Relaxed structures from a DFT study of these cases:
- a 2-atom Au cluster on bare TaC(100)
- a single Au adatom on bare TaC(100)
- a 3-atom Au cluster on bare TaC(100)
- a 4-atom Au cluster on bare TaC(100)
- a 5-atom Au cluster on bare TaC(100)
- a 6-atom Au cluster on bare TaC(100)

They can include metastable forms and reference structures, such as a clean host or a free molecule. Learned potentials proposed many of the starting structures, and made any amorphous part.

A slab (Au3C52Ta52), relaxed in RPBE with the first 52 atoms held:
107
Lattice="11.3545 0 0 0 11.3545 0 0 0 25.2" pbc="T T F"
C 0 0 2
Ta 2.184 0.437 2
C 4.367 0.873 2
Ta 6.551 1.31 2
C 8.734 1.747 2
Ta 10.918 2.184 2
C 1.747 2.62 2
Ta 3.93 3.057 2
C 6.114 3.494 2
Ta 8.298 3.93 2
C 10.481 4.367 2
Ta 1.31 4.804 2
C 3.494 5.24 2
Ta 5.677 5.677 2
C 7.861 6.114 2
Ta 10.044 6.551 2
C 0.873 6.987 2
Ta 3.057 7.424 2
C 5.24 7.861 2
Ta 7.424 8.298 2
C 9.608 8.734 2
Ta 0.437 9.171 2
C 2.62 9.608 2
Ta 4.804 10.044 2
C 6.987 10.481 2
Ta 9.171 10.918 2
Ta 0 0 4.227
C 2.184 0.437 4.227
Ta 4.367 0.873 4.227
C 6.551 1.31 4.227
Ta 8.734 1.747 4.227
C 10.918 2.184 4.227
Ta 1.747 2.62 4.227
C 3.93 3.057 4.227
Ta 6.114 3.494 4.227
C 8.298 3.93 4.227
Ta 10.481 4.367 4.227
C 1.31 4.804 4.227
Ta 3.494 5.24 4.227
C 5.677 5.677 4.227
Ta 7.861 6.114 4.227
C 10.044 6.551 4.227
Ta 0.873 6.987 4.227
C 3.057 7.424 4.227
Ta 5.24 7.861 4.227
C 7.424 8.298 4.227
Ta 9.608 8.734 4.227
C 0.437 9.171 4.227
Ta 2.62 9.608 4.227
C 4.804 10.044 4.227
Ta 6.987 10.481 4.227
C 9.171 10.918 4.227
Ta 2.183 0.433 6.438
Ta 6.551 1.314 6.438
Ta 10.914 2.183 6.436
Ta 3.929 3.066 6.434
Ta 8.293 3.948 6.447
Ta 10.043 6.55 6.424
Ta 0.439 9.153 6.447
Ta 4.804 10.035 6.433
Ta 9.175 10.918 6.436
C 4.367 0.873 6.5
C 8.733 1.751 6.497
C 1.744 2.621 6.496
C 6.112 3.496 6.501
C 10.48 4.368 6.506
Ta 1.308 4.816 6.454
C 3.493 5.241 6.503
Ta 5.671 5.68 6.458
C 7.857 6.116 6.542
C 0.875 6.985 6.542
Ta 3.06 7.42 6.457
C 5.239 7.859 6.502
Ta 7.424 8.285 6.454
C 9.607 8.732 6.506
C 2.621 9.604 6.501
C 6.989 10.48 6.496
C 0 11.351 6.497
Ta -0.001 -0.001 8.598
Ta 4.366 0.873 8.598
Ta 8.734 1.746 8.599
Ta 1.736 2.61 8.597
Ta 6.109 3.474 8.606
Ta 10.478 4.359 8.611
Ta 3.49 5.204 8.637
Ta 5.241 7.898 8.635
Ta 9.609 8.741 8.612
Ta 2.624 9.625 8.606
Ta 6.996 10.491 8.597
Ta 7.877 6.118 8.691
Ta 0.857 6.982 8.694
C 2.182 0.44 8.793
C 6.551 1.306 8.794
C 10.913 2.183 8.796
C 3.922 3.05 8.795
C 8.29 3.922 8.791
C 1.29 4.779 8.751
C 5.652 5.64 8.767
C 10.043 6.55 8.819
C 3.081 7.461 8.765
C 7.441 8.321 8.753
C 0.442 9.178 8.791
C 4.811 10.05 8.794
C 9.174 10.917 8.795
Au 6.061 6.323 10.947
Au 2.644 6.743 10.961
Au 4.372 6.552 12.992

A slab (Au3C52Ta52), relaxed in PBEsol with the first 52 atoms held:
107
Lattice="11.3545 0 0 0 11.3545 0 0 0 25.2" pbc="T T F"
C 0 0 2
Ta 2.184 0.437 2
C 4.367 0.873 2
Ta 6.551 1.31 2
C 8.734 1.747 2
Ta 10.918 2.184 2
C 1.747 2.62 2
Ta 3.93 3.057 2
C 6.114 3.494 2
Ta 8.298 3.93 2
C 10.481 4.367 2
Ta 1.31 4.804 2
C 3.494 5.24 2
Ta 5.677 5.677 2
C 7.861 6.114 2
Ta 10.044 6.551 2
C 0.873 6.987 2
Ta 3.057 7.424 2
C 5.24 7.861 2
Ta 7.424 8.298 2
C 9.608 8.734 2
Ta 0.437 9.171 2
C 2.62 9.608 2
Ta 4.804 10.044 2
C 6.987 10.481 2
Ta 9.171 10.918 2
Ta 0 0 4.227
C 2.184 0.437 4.227
Ta 4.367 0.873 4.227
C 6.551 1.31 4.227
Ta 8.734 1.747 4.227
C 10.918 2.184 4.227
Ta 1.747 2.62 4.227
C 3.93 3.057 4.227
Ta 6.114 3.494 4.227
C 8.298 3.93 4.227
Ta 10.481 4.367 4.227
C 1.31 4.804 4.227
Ta 3.494 5.24 4.227
C 5.677 5.677 4.227
Ta 7.861 6.114 4.227
C 10.044 6.551 4.227
Ta 0.873 6.987 4.227
C 3.057 7.424 4.227
Ta 5.24 7.861 4.227
C 7.424 8.298 4.227
Ta 9.608 8.734 4.227
C 0.437 9.171 4.227
Ta 2.62 9.608 4.227
C 4.804 10.044 4.227
Ta 6.987 10.481 4.227
C 9.171 10.918 4.227
Ta 2.182 0.434 6.393
Ta 6.552 1.313 6.393
Ta 10.913 2.182 6.39
Ta 3.933 3.061 6.388
Ta 8.297 3.945 6.4
Ta 1.315 4.814 6.407
Ta 5.673 5.68 6.417
Ta 10.045 6.551 6.386
Ta 3.065 7.422 6.416
Ta 7.422 8.287 6.407
Ta 0.439 9.157 6.399
Ta 4.801 10.041 6.388
Ta 9.176 10.919 6.389
C 4.367 0.874 6.455
C 8.734 1.75 6.454
C 1.744 2.619 6.453
C 6.115 3.494 6.46
C 10.482 4.368 6.461
C 3.495 5.238 6.455
C 7.86 6.115 6.493
C 0.877 6.986 6.492
C 5.241 7.864 6.457
C 9.608 8.734 6.461
C 2.619 9.608 6.461
C 6.991 10.482 6.453
C 0 11.352 6.455
Ta 11.349 0.002 8.521
Ta 4.367 0.873 8.518
Ta 8.739 1.746 8.521
Ta 1.734 2.602 8.519
Ta 6.123 3.453 8.53
Ta 10.482 4.356 8.531
Ta 3.47 5.156 8.535
Ta 5.267 7.945 8.537
Ta 9.607 8.746 8.53
Ta 2.611 9.649 8.531
Ta 7 10.5 8.519
Ta 7.892 6.12 8.588
Ta 0.844 6.981 8.583
C 3.068 7.469 8.645
C 2.181 0.445 8.706
C 6.554 1.302 8.705
C 10.913 2.185 8.7
C 3.922 3.047 8.699
C 8.294 3.921 8.697
C 1.296 4.79 8.691
C 5.663 5.631 8.653
C 10.045 6.551 8.715
C 7.439 8.313 8.687
C 0.441 9.18 8.698
C 4.813 10.055 8.7
C 9.176 10.917 8.7
Au 5.8 6.127 10.692
Au 2.977 7.01 10.68
Au 4.366 6.559 12.821

A slab (Au4C52Ta52), relaxed in r2SCAN+rVV10 with the first 52 atoms held:
108
Lattice="11.3545 0 0 0 11.3545 0 0 0 25.2" pbc="T T F"
C 0 0 2
Ta 2.184 0.437 2
C 4.367 0.873 2
Ta 6.551 1.31 2
C 8.734 1.747 2
Ta 10.918 2.184 2
C 1.747 2.62 2
Ta 3.93 3.057 2
C 6.114 3.494 2
Ta 8.298 3.93 2
C 10.481 4.367 2
Ta 1.31 4.804 2
C 3.494 5.24 2
Ta 5.677 5.677 2
C 7.861 6.114 2
Ta 10.044 6.551 2
C 0.873 6.987 2
Ta 3.057 7.424 2
C 5.24 7.861 2
Ta 7.424 8.298 2
C 9.608 8.734 2
Ta 0.437 9.171 2
C 2.62 9.608 2
Ta 4.804 10.044 2
C 6.987 10.481 2
Ta 9.171 10.918 2
Ta 0 0 4.227
C 2.184 0.437 4.227
Ta 4.367 0.873 4.227
C 6.551 1.31 4.227
Ta 8.734 1.747 4.227
C 10.918 2.184 4.227
Ta 1.747 2.62 4.227
C 3.93 3.057 4.227
Ta 6.114 3.494 4.227
C 8.298 3.93 4.227
Ta 10.481 4.367 4.227
C 1.31 4.804 4.227
Ta 3.494 5.24 4.227
C 5.677 5.677 4.227
Ta 7.861 6.114 4.227
C 10.044 6.551 4.227
Ta 0.873 6.987 4.227
C 3.057 7.424 4.227
Ta 5.24 7.861 4.227
C 7.424 8.298 4.227
Ta 9.608 8.734 4.227
C 0.437 9.171 4.227
Ta 2.62 9.608 4.227
C 4.804 10.044 4.227
Ta 6.987 10.481 4.227
C 9.171 10.918 4.227
Ta 2.176 0.45 6.403
Ta 6.566 1.314 6.418
Ta 10.897 2.206 6.421
Ta 3.93 3.087 6.422
Ta 8.309 3.918 6.411
Ta 1.32 4.803 6.427
Ta 5.656 5.662 6.421
Ta 10.059 6.523 6.412
Ta 3.064 7.391 6.416
Ta 7.423 8.304 6.399
Ta 0.438 9.164 6.399
Ta 4.803 10.041 6.399
Ta 9.164 10.943 6.416
C 11.351 0.003 6.473
C 4.368 0.879 6.474
C 8.733 1.751 6.488
C 1.742 2.624 6.486
C 6.117 3.491 6.497
C 10.485 4.368 6.489
C 3.493 5.237 6.476
C 7.861 6.115 6.472
C 0.877 6.986 6.476
C 5.242 7.857 6.479
C 9.608 8.733 6.472
C 2.621 9.604 6.473
C 6.985 10.483 6.473
Ta 4.36 0.868 8.544
Ta 7.859 6.125 8.543
Ta 9.604 8.736 8.54
Ta 2.622 9.615 8.542
Ta 6.981 10.474 8.548
Ta 0 11.343 8.546
Ta 8.75 1.738 8.642
Ta 1.75 2.594 8.58
Ta 6.114 3.497 8.604
C 8.299 3.97 8.619
C 1.326 4.832 8.633
Ta 0.876 7.009 8.554
Ta 5.242 7.861 8.553
C 2.178 0.433 8.734
C 6.517 1.281 8.679
C 10.921 2.154 8.66
C 3.935 3.036 8.7
Ta 10.462 4.381 8.67
Ta 3.512 5.244 8.678
C 5.698 5.682 8.729
C 10.045 6.559 8.723
C 3.058 7.438 8.71
C 7.427 8.3 8.72
C 0.436 9.174 8.72
C 4.801 10.039 8.724
C 9.169 10.917 8.737
Au 0.891 4.31 10.905
Au 7.412 2.327 10.984
Au 9.808 3.428 11.225
Au 3.429 5.028 11.323

A slab (Au4C52Ta52), relaxed in r2SCAN+rVV10 with the first 52 atoms held:
108
Lattice="11.3545 0 0 0 11.3545 0 0 0 25.2" pbc="T T F"
C 0 0 2
Ta 2.184 0.437 2
C 4.367 0.873 2
Ta 6.551 1.31 2
C 8.734 1.747 2
Ta 10.918 2.184 2
C 1.747 2.62 2
Ta 3.93 3.057 2
C 6.114 3.494 2
Ta 8.298 3.93 2
C 10.481 4.367 2
Ta 1.31 4.804 2
C 3.494 5.24 2
Ta 5.677 5.677 2
C 7.861 6.114 2
Ta 10.044 6.551 2
C 0.873 6.987 2
Ta 3.057 7.424 2
C 5.24 7.861 2
Ta 7.424 8.298 2
C 9.608 8.734 2
Ta 0.437 9.171 2
C 2.62 9.608 2
Ta 4.804 10.044 2
C 6.987 10.481 2
Ta 9.171 10.918 2
Ta 0 0 4.227
C 2.184 0.437 4.227
Ta 4.367 0.873 4.227
C 6.551 1.31 4.227
Ta 8.734 1.747 4.227
C 10.918 2.184 4.227
Ta 1.747 2.62 4.227
C 3.93 3.057 4.227
Ta 6.114 3.494 4.227
C 8.298 3.93 4.227
Ta 10.481 4.367 4.227
C 1.31 4.804 4.227
Ta 3.494 5.24 4.227
C 5.677 5.677 4.227
Ta 7.861 6.114 4.227
C 10.044 6.551 4.227
Ta 0.873 6.987 4.227
C 3.057 7.424 4.227
Ta 5.24 7.861 4.227
C 7.424 8.298 4.227
Ta 9.608 8.734 4.227
C 0.437 9.171 4.227
Ta 2.62 9.608 4.227
C 4.804 10.044 4.227
Ta 6.987 10.481 4.227
C 9.171 10.918 4.227
Ta 2.186 0.448 6.402
Ta 6.545 1.325 6.41
Ta 10.918 2.183 6.402
Ta 3.948 3.085 6.428
Ta 8.278 3.941 6.405
Ta 1.332 4.806 6.406
Ta 5.677 5.678 6.428
Ta 10.023 6.55 6.407
Ta 3.076 7.413 6.407
Ta 7.407 8.27 6.428
Ta 0.436 9.171 6.402
Ta 4.81 10.029 6.409
Ta 9.169 10.905 6.402
C 0 0 6.474
C 4.367 0.879 6.478
C 8.734 1.746 6.47
C 1.754 2.626 6.478
C 6.115 3.496 6.491
C 10.482 4.367 6.469
C 3.497 5.246 6.492
C 7.857 6.109 6.492
C 0.872 6.987 6.469
C 5.24 7.858 6.492
C 9.6 8.728 6.478
C 2.621 9.608 6.47
C 6.987 10.476 6.478
Ta 0 0 8.547
Ta 8.75 1.743 8.543
Ta 10.491 4.362 8.539
Ta 0.864 6.992 8.539
Ta 2.605 9.611 8.543
Ta 4.364 0.857 8.55
Ta 1.734 2.617 8.554
Ta 6.158 3.472 8.639
Ta 3.462 5.274 8.639
C 5.679 5.676 8.567
Ta 7.891 6.078 8.639
Ta 5.197 7.885 8.639
Ta 9.621 8.738 8.555
Ta 6.989 10.499 8.55
C 2.181 0.438 8.721
C 6.558 1.305 8.726
C 10.918 2.179 8.729
C 3.906 3.023 8.708
C 8.327 3.909 8.686
C 1.304 4.809 8.717
C 10.052 6.545 8.716
C 3.028 7.445 8.686
C 7.448 8.332 8.707
C 0.436 9.175 8.729
C 4.797 10.049 8.727
C 9.174 10.916 8.721
Au 4.405 3.759 10.848
Au 6.963 7.594 10.846
Au 6.922 4.85 11.098
Au 4.459 6.496 11.092

A slab (Au4C52Ta52), relaxed in r2SCAN+rVV10 with the first 52 atoms held:
108
Lattice="11.3545 0 0 0 11.3545 0 0 0 25.2" pbc="T T F"
C 0 0 2
Ta 2.184 0.437 2
C 4.367 0.873 2
Ta 6.551 1.31 2
C 8.734 1.747 2
Ta 10.918 2.184 2
C 1.747 2.62 2
Ta 3.93 3.057 2
C 6.114 3.494 2
Ta 8.298 3.93 2
C 10.481 4.367 2
Ta 1.31 4.804 2
C 3.494 5.24 2
Ta 5.677 5.677 2
C 7.861 6.114 2
Ta 10.044 6.551 2
C 0.873 6.987 2
Ta 3.057 7.424 2
C 5.24 7.861 2
Ta 7.424 8.298 2
C 9.608 8.734 2
Ta 0.437 9.171 2
C 2.62 9.608 2
Ta 4.804 10.044 2
C 6.987 10.481 2
Ta 9.171 10.918 2
Ta 0 0 4.227
C 2.184 0.437 4.227
Ta 4.367 0.873 4.227
C 6.551 1.31 4.227
Ta 8.734 1.747 4.227
C 10.918 2.184 4.227
Ta 1.747 2.62 4.227
C 3.93 3.057 4.227
Ta 6.114 3.494 4.227
C 8.298 3.93 4.227
Ta 10.481 4.367 4.227
C 1.31 4.804 4.227
Ta 3.494 5.24 4.227
C 5.677 5.677 4.227
Ta 7.861 6.114 4.227
C 10.044 6.551 4.227
Ta 0.873 6.987 4.227
C 3.057 7.424 4.227
Ta 5.24 7.861 4.227
C 7.424 8.298 4.227
Ta 9.608 8.734 4.227
C 0.437 9.171 4.227
Ta 2.62 9.608 4.227
C 4.804 10.044 4.227
Ta 6.987 10.481 4.227
C 9.171 10.918 4.227
Ta 2.183 0.446 6.405
Ta 6.547 1.32 6.405
Ta 10.921 2.189 6.411
Ta 3.931 3.076 6.412
Ta 8.29 3.942 6.411
Ta 1.317 4.803 6.414
Ta 5.679 5.687 6.431
Ta 10.026 6.547 6.408
Ta 3.078 7.419 6.405
Ta 7.408 8.285 6.405
Ta 0.442 9.172 6.397
Ta 4.803 10.035 6.392
Ta 9.178 10.915 6.401
C 0.003 0.001 6.475
C 4.365 0.877 6.47
C 8.735 1.749 6.472
C 1.751 2.625 6.491
C 6.113 3.498 6.452
C 10.478 4.369 6.488
C 3.495 5.245 6.493
C 7.856 6.114 6.495
C 0.873 6.988 6.472
C 5.241 7.863 6.51
C 9.606 8.733 6.471
C 2.621 9.608 6.473
C 6.989 10.48 6.475
Ta 4.37 0.835 8.541
Ta 8.75 1.714 8.547
Ta 6.125 3.433 8.54
Ta 0.855 6.995 8.543
Ta 9.617 8.746 8.544
Ta 2.61 9.599 8.547
Ta 6.998 10.481 8.547
Ta 1.733 2.61 8.574
Ta 10.503 4.37 8.569
Ta 3.447 5.285 8.608
C 5.687 5.634 8.621
Ta 7.887 6.165 8.612
Ta 5.234 7.91 8.642
Ta 0.005 11.347 8.55
C 2.182 0.436 8.721
C 6.553 1.287 8.713
C 10.918 2.18 8.735
C 3.926 3.017 8.717
C 8.316 3.892 8.715
C 1.303 4.812 8.731
C 10.051 6.559 8.723
C 3.045 7.43 8.703
C 7.436 8.302 8.701
C 0.44 9.176 8.722
C 4.804 10.039 8.741
C 9.172 10.91 8.734
Au 4.184 3.602 10.795
Au 7.848 4.326 10.793
Au 5.576 6.196 10.775
Au 5.957 4.271 12.622

A slab (Au4C52Ta52), relaxed in RPBE with the first 52 atoms held:
108
Lattice="11.3545 0 0 0 11.3545 0 0 0 25.2" pbc="T T F"
C 0 0 2
Ta 2.184 0.437 2
C 4.367 0.873 2
Ta 6.551 1.31 2
C 8.734 1.747 2
Ta 10.918 2.184 2
C 1.747 2.62 2
Ta 3.93 3.057 2
C 6.114 3.494 2
Ta 8.298 3.93 2
C 10.481 4.367 2
Ta 1.31 4.804 2
C 3.494 5.24 2
Ta 5.677 5.677 2
C 7.861 6.114 2
Ta 10.044 6.551 2
C 0.873 6.987 2
Ta 3.057 7.424 2
C 5.24 7.861 2
Ta 7.424 8.298 2
C 9.608 8.734 2
Ta 0.437 9.171 2
C 2.62 9.608 2
Ta 4.804 10.044 2
C 6.987 10.481 2
Ta 9.171 10.918 2
Ta 0 0 4.227
C 2.184 0.437 4.227
Ta 4.367 0.873 4.227
C 6.551 1.31 4.227
Ta 8.734 1.747 4.227
C 10.918 2.184 4.227
Ta 1.747 2.62 4.227
C 3.93 3.057 4.227
Ta 6.114 3.494 4.227
C 8.298 3.93 4.227
Ta 10.481 4.367 4.227
C 1.31 4.804 4.227
Ta 3.494 5.24 4.227
C 5.677 5.677 4.227
Ta 7.861 6.114 4.227
C 10.044 6.551 4.227
Ta 0.873 6.987 4.227
C 3.057 7.424 4.227
Ta 5.24 7.861 4.227
C 7.424 8.298 4.227
Ta 9.608 8.734 4.227
C 0.437 9.171 4.227
Ta 2.62 9.608 4.227
C 4.804 10.044 4.227
Ta 6.987 10.481 4.227
C 9.171 10.918 4.227
Ta 2.175 0.449 6.438
Ta 6.562 1.315 6.449
Ta 8.309 3.919 6.447
Ta 10.058 6.526 6.449
Ta 7.424 8.301 6.433
Ta 0.437 9.165 6.434
Ta 4.803 10.041 6.433
C 11.351 0.003 6.5
C 4.367 0.878 6.497
C 8.733 1.75 6.516
Ta 10.899 2.204 6.46
C 1.743 2.624 6.511
Ta 3.93 3.084 6.459
C 6.117 3.491 6.521
C 10.485 4.368 6.519
Ta 1.319 4.803 6.459
C 3.494 5.239 6.507
Ta 5.66 5.663 6.458
C 7.862 6.113 6.497
C 0.876 6.986 6.502
Ta 3.062 7.396 6.451
C 5.241 7.857 6.504
C 9.608 8.733 6.497
C 2.62 9.605 6.498
C 6.985 10.482 6.498
Ta 9.165 10.939 6.452
Ta 4.359 0.866 8.595
Ta 1.75 2.602 8.632
Ta 7.863 6.125 8.596
Ta 0.875 7.007 8.611
Ta 5.242 7.863 8.608
Ta 9.604 8.737 8.594
Ta 2.62 9.615 8.595
Ta 6.982 10.473 8.602
Ta 11.352 11.345 8.601
C 6.52 1.283 8.738
Ta 8.736 1.742 8.705
C 10.919 2.161 8.738
Ta 6.117 3.49 8.658
C 8.299 3.961 8.692
Ta 10.469 4.373 8.737
C 1.326 4.823 8.702
Ta 3.513 5.244 8.742
C 2.177 0.433 8.8
C 3.935 3.039 8.773
C 5.699 5.681 8.791
C 10.046 6.56 8.788
C 3.058 7.439 8.771
C 7.428 8.299 8.791
C 0.436 9.174 8.791
C 4.8 10.04 8.794
C 9.168 10.916 8.804
Au 0.92 4.419 11.08
Au 7.427 2.309 11.186
Au 9.815 3.526 11.422
Au 3.492 5.189 11.485

A slab (Au4C52Ta52), relaxed in PBEsol with the first 52 atoms held:
108
Lattice="11.3545 0 0 0 11.3545 0 0 0 25.2" pbc="T T F"
C 0 0 2
Ta 2.184 0.437 2
C 4.367 0.873 2
Ta 6.551 1.31 2
C 8.734 1.747 2
Ta 10.918 2.184 2
C 1.747 2.62 2
Ta 3.93 3.057 2
C 6.114 3.494 2
Ta 8.298 3.93 2
C 10.481 4.367 2
Ta 1.31 4.804 2
C 3.494 5.24 2
Ta 5.677 5.677 2
C 7.861 6.114 2
Ta 10.044 6.551 2
C 0.873 6.987 2
Ta 3.057 7.424 2
C 5.24 7.861 2
Ta 7.424 8.298 2
C 9.608 8.734 2
Ta 0.437 9.171 2
C 2.62 9.608 2
Ta 4.804 10.044 2
C 6.987 10.481 2
Ta 9.171 10.918 2
Ta 0 0 4.227
C 2.184 0.437 4.227
Ta 4.367 0.873 4.227
C 6.551 1.31 4.227
Ta 8.734 1.747 4.227
C 10.918 2.184 4.227
Ta 1.747 2.62 4.227
C 3.93 3.057 4.227
Ta 6.114 3.494 4.227
C 8.298 3.93 4.227
Ta 10.481 4.367 4.227
C 1.31 4.804 4.227
Ta 3.494 5.24 4.227
C 5.677 5.677 4.227
Ta 7.861 6.114 4.227
C 10.044 6.551 4.227
Ta 0.873 6.987 4.227
C 3.057 7.424 4.227
Ta 5.24 7.861 4.227
C 7.424 8.298 4.227
Ta 9.608 8.734 4.227
C 0.437 9.171 4.227
Ta 2.62 9.608 4.227
C 4.804 10.044 4.227
Ta 6.987 10.481 4.227
C 9.171 10.918 4.227
Ta 2.178 0.449 6.394
Ta 6.566 1.315 6.412
Ta 10.899 2.205 6.41
Ta 3.93 3.086 6.412
Ta 8.307 3.919 6.401
Ta 1.319 4.802 6.419
Ta 5.655 5.663 6.411
Ta 10.058 6.525 6.401
Ta 3.063 7.393 6.405
Ta 7.423 8.305 6.39
Ta 0.438 9.165 6.39
Ta 4.804 10.042 6.39
Ta 9.164 10.942 6.404
C 11.352 0.003 6.456
C 4.369 0.879 6.457
C 8.735 1.751 6.468
C 1.743 2.623 6.468
C 6.116 3.491 6.479
C 10.484 4.369 6.467
C 3.492 5.238 6.459
C 7.86 6.115 6.455
C 0.877 6.986 6.46
C 5.241 7.857 6.462
C 9.608 8.734 6.454
C 2.621 9.604 6.455
C 6.986 10.483 6.457
Ta 4.361 0.867 8.522
Ta 7.858 6.127 8.52
Ta 0.875 7.01 8.533
Ta 5.242 7.863 8.529
Ta 9.604 8.736 8.516
Ta 2.622 9.614 8.518
Ta 6.982 10.474 8.526
Ta 0.002 11.343 8.522
Ta 8.753 1.736 8.608
C 10.924 2.153 8.644
Ta 1.752 2.593 8.554
Ta 6.112 3.498 8.579
C 8.296 3.971 8.608
Ta 10.458 4.38 8.63
C 1.325 4.831 8.625
Ta 3.512 5.245 8.644
C 2.179 0.431 8.704
C 6.519 1.282 8.673
C 3.935 3.036 8.68
C 5.697 5.684 8.704
C 10.044 6.561 8.695
C 3.058 7.439 8.686
C 7.428 8.3 8.695
C 0.436 9.174 8.695
C 4.801 10.04 8.697
C 9.171 10.916 8.707
Au 0.881 4.322 10.828
Au 7.406 2.32 10.917
Au 9.81 3.391 11.154
Au 3.403 5.014 11.278

A slab (Au4C52Ta52), relaxed in RPBE with the first 52 atoms held:
108
Lattice="11.3545 0 0 0 11.3545 0 0 0 25.2" pbc="T T F"
C 0 0 2
Ta 2.184 0.437 2
C 4.367 0.873 2
Ta 6.551 1.31 2
C 8.734 1.747 2
Ta 10.918 2.184 2
C 1.747 2.62 2
Ta 3.93 3.057 2
C 6.114 3.494 2
Ta 8.298 3.93 2
C 10.481 4.367 2
Ta 1.31 4.804 2
C 3.494 5.24 2
Ta 5.677 5.677 2
C 7.861 6.114 2
Ta 10.044 6.551 2
C 0.873 6.987 2
Ta 3.057 7.424 2
C 5.24 7.861 2
Ta 7.424 8.298 2
C 9.608 8.734 2
Ta 0.437 9.171 2
C 2.62 9.608 2
Ta 4.804 10.044 2
C 6.987 10.481 2
Ta 9.171 10.918 2
Ta 0 0 4.227
C 2.184 0.437 4.227
Ta 4.367 0.873 4.227
C 6.551 1.31 4.227
Ta 8.734 1.747 4.227
C 10.918 2.184 4.227
Ta 1.747 2.62 4.227
C 3.93 3.057 4.227
Ta 6.114 3.494 4.227
C 8.298 3.93 4.227
Ta 10.481 4.367 4.227
C 1.31 4.804 4.227
Ta 3.494 5.24 4.227
C 5.677 5.677 4.227
Ta 7.861 6.114 4.227
C 10.044 6.551 4.227
Ta 0.873 6.987 4.227
C 3.057 7.424 4.227
Ta 5.24 7.861 4.227
C 7.424 8.298 4.227
Ta 9.608 8.734 4.227
C 0.437 9.171 4.227
Ta 2.62 9.608 4.227
C 4.804 10.044 4.227
Ta 6.987 10.481 4.227
C 9.171 10.918 4.227
Ta 2.186 0.448 6.44
Ta 6.547 1.321 6.434
Ta 10.919 2.191 6.449
Ta 3.933 3.07 6.438
Ta 8.293 3.934 6.439
Ta 10.024 6.546 6.441
Ta 3.081 7.421 6.442
Ta 7.404 8.288 6.442
Ta 0.442 9.17 6.432
Ta 4.803 10.026 6.436
Ta 9.174 10.918 6.438
C 0.002 0.003 6.501
C 4.367 0.876 6.495
C 8.735 1.749 6.496
C 1.752 2.625 6.51
C 6.113 3.5 6.494
C 10.478 4.37 6.505
Ta 1.318 4.802 6.452
C 3.495 5.242 6.524
Ta 5.676 5.695 6.453
C 7.856 6.112 6.525
C 0.873 6.987 6.499
C 5.24 7.862 6.53
C 9.605 8.733 6.499
C 2.621 9.609 6.5
C 6.987 10.483 6.501
Ta 4.367 0.859 8.595
Ta 8.746 1.736 8.604
Ta 1.736 2.614 8.618
Ta 6.122 3.463 8.621
Ta 10.492 4.37 8.613
C 5.682 5.657 8.643
Ta 0.865 6.993 8.595
Ta 9.614 8.741 8.6
Ta 2.614 9.605 8.602
Ta 6.992 10.48 8.599
Ta 0 11.351 8.603
Ta 3.472 5.275 8.673
Ta 7.864 6.149 8.673
Ta 5.236 7.886 8.744
C 2.182 0.435 8.779
C 6.553 1.293 8.756
C 10.921 2.183 8.798
C 1.3 4.813 8.791
C 10.05 6.561 8.779
C 3.043 7.429 8.768
C 7.436 8.302 8.771
C 0.438 9.176 8.788
C 4.803 10.047 8.805
C 9.17 10.918 8.8
C 3.929 3.034 8.904
C 8.307 3.91 8.909
Au 4.314 3.769 10.982
Au 7.627 4.472 10.99
Au 5.441 6.631 11.174
Au 5.875 4.508 13.03
